Relaxed structures from a DFT study of these cases:
- MoCl5 adsorbed on amorphous Si2N2O with 1.7 NH2, 3.4 OH and 3.4 NH per nm²
- the reaction O-H* + MoCl5 → O-MoCl4* + HCl on amorphous Si2N2O with 1.7 NH2, 3.4 OH and 3.4 NH per nm²
- the reaction N-H* + MoCl5 → N-MoCl4* + HCl on amorphous Si2N2O with 1.7 NH2, 3.4 OH and 3.4 NH per nm²

They can include metastable forms and reference structures, such as a clean host or a free molecule. Learned potentials proposed many of the starting structures, and made any amorphous part.

A slab (Cl4H23MoN38O18Si35, net moment 1 μB), relaxed in r2SCAN+rVV10 with the first 43 atoms held:
119
Lattice="10.922 0 0 0.0679 10.7905 0 0 0 30" pbc="T T F"
H 0.708 9.594 6
H 10.115 7.177 6.79
N 0.896 10.101 6.853
H 7.608 5.787 6.981
H 4.85 7.588 7.139
H 3.106 3.447 7.18
H 0.412 4.178 7.15
H 6.426 8.573 7.28
H 3.903 5.499 7.486
H 7.761 3.693 7.649
O 9.733 1.228 7.785
H 4.053 0.94 7.923
N 7.094 8.241 7.956
Si 10.594 10.637 7.956
N 2.712 3.195 8.079
Si 4.576 6.609 8.206
Si 7.427 6.565 8.23
Si 10.137 7.73 8.165
N 9.49 9.339 8.226
N 7.232 0.273 8.261
Si 1.631 9.395 8.302
H 3.095 9.39 8.338
N 7.762 3.068 8.437
Si 1.142 3.917 8.402
H 6.286 0.528 8.525
Si 8.35 1.5 8.583
N 0.922 7.84 8.628
Si 3.59 1.934 8.909
Si 7.85 9.495 8.861
N 6.018 6.035 9.082
N 8.939 6.819 9.06
N 0.775 10.541 9.269
N 3.588 7.161 9.469
O 0.424 2.97 9.571
N 1.164 5.246 9.554
Si 1.85 6.815 9.665
O 4.874 2.335 9.835
O 2.588 1.441 10.069
Si 8.107 3.356 10.133
N 8.503 1.684 10.305
N 9.365 4.446 10.44
Si 9.002 6.091 10.548
Si 0.161 4.258 10.594
Si 1.452 0.447 10.608
N 7.653 9.66 10.617
Si 6.163 5.47 10.732
N 6.687 3.831 10.954
Si 3.832 7.187 11.186
Si 7.764 0.542 11.263
Si 5.563 2.57 11.291
O 10.335 6.613 11.287
N 2.1 7.264 11.344
O 2.444 10.041 11.269
N 7.526 6.313 11.394
O 4.804 5.911 11.505
N 0.423 1.044 11.883
N 6.267 1.114 11.984
O 4.384 8.394 12.133
Si 1.792 8.789 12.06
N 0.122 9.116 12.07
O 4.581 3.377 12.275
N 0.426 4.021 12.317
Si 7.972 9.211 12.321
N 8.792 10.732 12.547
Si 10.431 7.64 12.551
Si 10.464 10.622 12.692
Si 0.829 2.419 12.868
Si 8.026 6.409 13.031
N 8.833 7.917 12.982
N 2.451 2.227 13.308
N 6.646 9.33 13.436
Si 5.927 0.194 13.477
Si 3.673 3.379 13.586
Si 3.95 8.999 13.641
Si 10.763 5.068 13.709
N 8.999 5.153 13.744
N 0.375 6.739 13.694
N 2.285 8.697 13.713
N 4.313 10.689 13.759
O 3.177 4.828 14.091
O 10.897 2.153 14.258
N 6.898 6.446 14.298
O 10.72 10.482 14.32
Si 3.243 1.141 14.412
Si 6.372 8.046 14.611
O 6.598 1.009 14.733
O 6.724 3.736 14.779
Si 1.367 7.675 14.78
N 4.363 2.429 14.857
N 4.735 8.181 14.908
Si 7.736 4.994 14.967
N 0.633 4.568 15.141
Si 0.332 0.896 15.242
Si 6.002 2.392 15.381
H 4.188 7.451 15.368
N 2.02 0.696 15.513
Si 2.264 5.019 15.465
H 10.807 9.127 15.501
H 0.287 3.76 15.633
N 2.364 6.691 15.768
O 0.479 8.472 15.892
O 7.212 8.473 16.059
H 2.231 0.041 16.259
H 3.321 3.369 16.472
N 8.338 5.006 16.525
O 10.561 0.995 16.688
O 2.847 4.176 16.721
H 2.302 6.947 16.748
H 9.636 0.763 16.817
H 9.098 5.594 16.827
N 6.255 2.355 17.054
H 7.919 4.472 17.27
H 6.423 1.48 17.529
H 5.785 3.013 17.658
Mo 6.837 8.557 17.786
Cl 5.439 6.705 17.875
Cl 5.003 9.808 18.304
Cl 8.099 10.46 18.294
Cl 8.241 7.436 19.173

A slab (H24N38O18Si35), relaxed in r2SCAN+rVV10 with the first 43 atoms held:
115
Lattice="10.922 0 0 0.0679 10.7905 0 0 0 30" pbc="T T F"
H 0.708 9.594 6
H 10.115 7.177 6.79
N 0.896 10.101 6.853
H 7.608 5.787 6.981
H 4.85 7.588 7.139
H 3.106 3.447 7.18
H 0.412 4.178 7.15
H 6.426 8.573 7.28
H 3.903 5.499 7.486
H 7.761 3.693 7.649
O 9.733 1.228 7.785
H 4.053 0.94 7.923
N 7.094 8.241 7.956
Si 10.594 10.637 7.956
N 2.712 3.195 8.079
Si 4.576 6.609 8.206
Si 7.427 6.565 8.23
Si 10.137 7.73 8.165
N 9.49 9.339 8.226
N 7.232 0.273 8.261
Si 1.631 9.395 8.302
H 3.095 9.39 8.338
N 7.762 3.068 8.436
Si 1.142 3.917 8.402
H 6.286 0.528 8.525
Si 8.35 1.5 8.583
N 0.922 7.84 8.628
Si 3.59 1.934 8.909
Si 7.85 9.495 8.861
N 6.018 6.035 9.082
N 8.939 6.819 9.06
N 0.775 10.541 9.269
N 3.588 7.161 9.469
O 0.424 2.97 9.571
N 1.164 5.246 9.554
Si 1.85 6.815 9.665
O 4.874 2.335 9.835
O 2.588 1.441 10.069
Si 8.107 3.356 10.133
N 8.503 1.684 10.304
N 9.365 4.446 10.44
Si 9.002 6.091 10.548
Si 0.161 4.258 10.594
Si 1.458 0.439 10.609
N 7.653 9.66 10.61
Si 6.163 5.467 10.729
N 6.687 3.829 10.953
Si 3.831 7.172 11.187
Si 7.767 0.538 11.257
Si 5.567 2.568 11.288
O 10.336 6.609 11.291
N 2.101 7.254 11.347
O 2.449 10.032 11.269
N 7.524 6.309 11.392
O 4.795 5.888 11.497
N 0.434 1.04 11.889
N 6.268 1.113 11.973
O 4.386 8.366 12.142
Si 1.805 8.778 12.067
N 0.134 9.108 12.077
O 4.591 3.364 12.291
N 0.42 4.022 12.321
Si 7.959 9.207 12.315
N 8.797 10.726 12.537
Si 10.424 7.639 12.555
Si 10.465 10.613 12.684
Si 0.831 2.422 12.866
Si 8.009 6.41 13.036
N 8.824 7.915 12.974
N 2.449 2.236 13.332
Si 5.914 0.172 13.443
N 6.624 9.329 13.401
Si 3.685 3.373 13.601
Si 10.744 5.073 13.718
N 0.363 6.741 13.707
N 2.307 8.675 13.719
Si 3.98 8.972 13.657
N 4.301 10.68 13.74
N 8.983 5.154 13.764
O 3.198 4.822 14.113
O 10.895 2.149 14.258
N 6.868 6.452 14.292
O 10.714 10.472 14.315
Si 3.245 1.127 14.406
O 6.591 0.962 14.722
Si 6.442 8.095 14.692
O 6.825 3.679 14.809
Si 1.375 7.669 14.781
N 4.383 2.411 14.868
Si 7.688 5.053 14.985
N 4.775 8.216 14.954
N 0.626 4.562 15.144
Si 0.334 0.883 15.226
Si 6.035 2.363 15.361
H 4.247 7.474 15.41
N 2.018 0.669 15.51
Si 2.258 5.01 15.468
H 10.786 9.088 15.524
H 0.334 3.699 15.571
N 2.357 6.679 15.784
O 0.515 8.484 15.906
O 7.392 8.469 15.976
H 7.429 9.407 16.185
H 2.277 10.713 16.17
H 3.372 3.393 16.471
N 8.056 5.25 16.623
H 9.557 1.041 16.658
O 10.517 0.998 16.663
O 2.821 4.149 16.724
H 2.204 6.911 16.76
H 8.471 6.128 16.901
N 6.351 2.303 17.039
H 8.449 4.481 17.145
H 6.29 3.174 17.548
H 5.955 1.557 17.592

A slab (Cl4H23MoN38O18Si35, net moment 1 μB), relaxed in r2SCAN+rVV10 with the first 43 atoms held:
119
Lattice="10.922 0 0 0.0679 10.7905 0 0 0 30" pbc="T T F"
H 0.708 9.594 6
H 10.115 7.177 6.79
N 0.896 10.101 6.853
H 7.608 5.787 6.981
H 4.85 7.588 7.139
H 3.106 3.447 7.18
H 0.412 4.178 7.15
H 6.426 8.573 7.28
H 3.903 5.499 7.486
H 7.761 3.693 7.649
O 9.733 1.228 7.785
H 4.053 0.94 7.923
N 7.094 8.241 7.956
Si 10.594 10.637 7.956
N 2.712 3.195 8.079
Si 4.576 6.609 8.206
Si 7.427 6.565 8.23
Si 10.137 7.73 8.165
N 9.49 9.339 8.226
N 7.232 0.273 8.261
Si 1.631 9.395 8.302
H 3.095 9.39 8.338
N 7.762 3.068 8.436
Si 1.142 3.917 8.402
H 6.286 0.528 8.525
Si 8.35 1.5 8.583
N 0.922 7.84 8.628
Si 3.59 1.934 8.909
Si 7.85 9.495 8.861
N 6.018 6.035 9.082
N 8.939 6.819 9.06
N 0.775 10.541 9.269
N 3.588 7.161 9.469
O 0.424 2.97 9.571
N 1.164 5.246 9.554
Si 1.85 6.815 9.665
O 4.874 2.335 9.835
O 2.588 1.441 10.069
Si 8.107 3.356 10.133
N 8.503 1.684 10.304
N 9.365 4.446 10.44
Si 9.002 6.091 10.548
Si 0.161 4.258 10.594
Si 1.457 0.441 10.609
N 7.651 9.658 10.612
Si 6.162 5.467 10.729
N 6.686 3.829 10.954
Si 3.832 7.176 11.187
Si 7.766 0.537 11.255
Si 5.567 2.566 11.289
O 10.335 6.605 11.295
N 2.101 7.256 11.347
O 2.449 10.035 11.268
N 7.523 6.312 11.387
O 4.796 5.891 11.498
N 0.432 1.042 11.889
N 6.266 1.109 11.969
O 4.386 8.377 12.134
Si 1.802 8.782 12.065
N 0.132 9.11 12.066
O 4.59 3.361 12.294
N 0.423 4.019 12.324
Si 7.957 9.211 12.323
N 8.795 10.729 12.536
Si 10.424 7.644 12.553
Si 10.463 10.613 12.682
Si 0.831 2.416 12.873
Si 8.008 6.42 13.027
N 8.826 7.919 12.974
N 2.45 2.232 13.338
Si 5.921 0.169 13.446
N 6.63 9.327 13.421
Si 3.673 3.38 13.597
Si 10.749 5.082 13.709
N 8.99 5.16 13.747
N 0.363 6.752 13.709
N 2.303 8.684 13.717
Si 3.978 8.978 13.651
N 4.308 10.686 13.738
O 3.188 4.826 14.113
O 10.908 2.139 14.274
N 6.868 6.448 14.283
O 10.718 10.463 14.307
Si 3.252 1.125 14.418
O 6.606 0.995 14.7
O 6.828 3.68 14.707
Si 6.431 8.085 14.71
Si 1.371 7.683 14.784
N 4.375 2.428 14.876
Si 7.695 5.048 14.946
N 4.762 8.199 14.934
N 0.612 4.568 15.146
Si 0.335 0.858 15.23
Si 6.028 2.388 15.29
H 4.223 7.479 15.411
N 2.023 0.661 15.513
H 0.362 3.656 15.491
Si 2.246 5.015 15.468
H 10.738 9.054 15.573
N 2.348 6.683 15.785
O 0.519 8.492 15.921
O 7.346 8.379 16.033
H 2.313 10.714 16.173
H 3.378 3.406 16.476
H 7.195 9.21 16.497
O 10.428 0.946 16.619
N 8.041 5.175 16.61
O 2.794 4.14 16.72
H 2.204 6.917 16.762
N 6.349 2.53 17.012
H 8.817 4.643 16.982
H 8.1 6.129 16.951
H 6.823 3.419 17.227
Cl 4.951 10.71 17.246
H 10.912 1.049 17.439
Mo 6.151 1.422 18.519
Cl 7.835 10.633 18.704
Cl 4.323 1.914 19.739
Cl 7.44 2.918 19.725
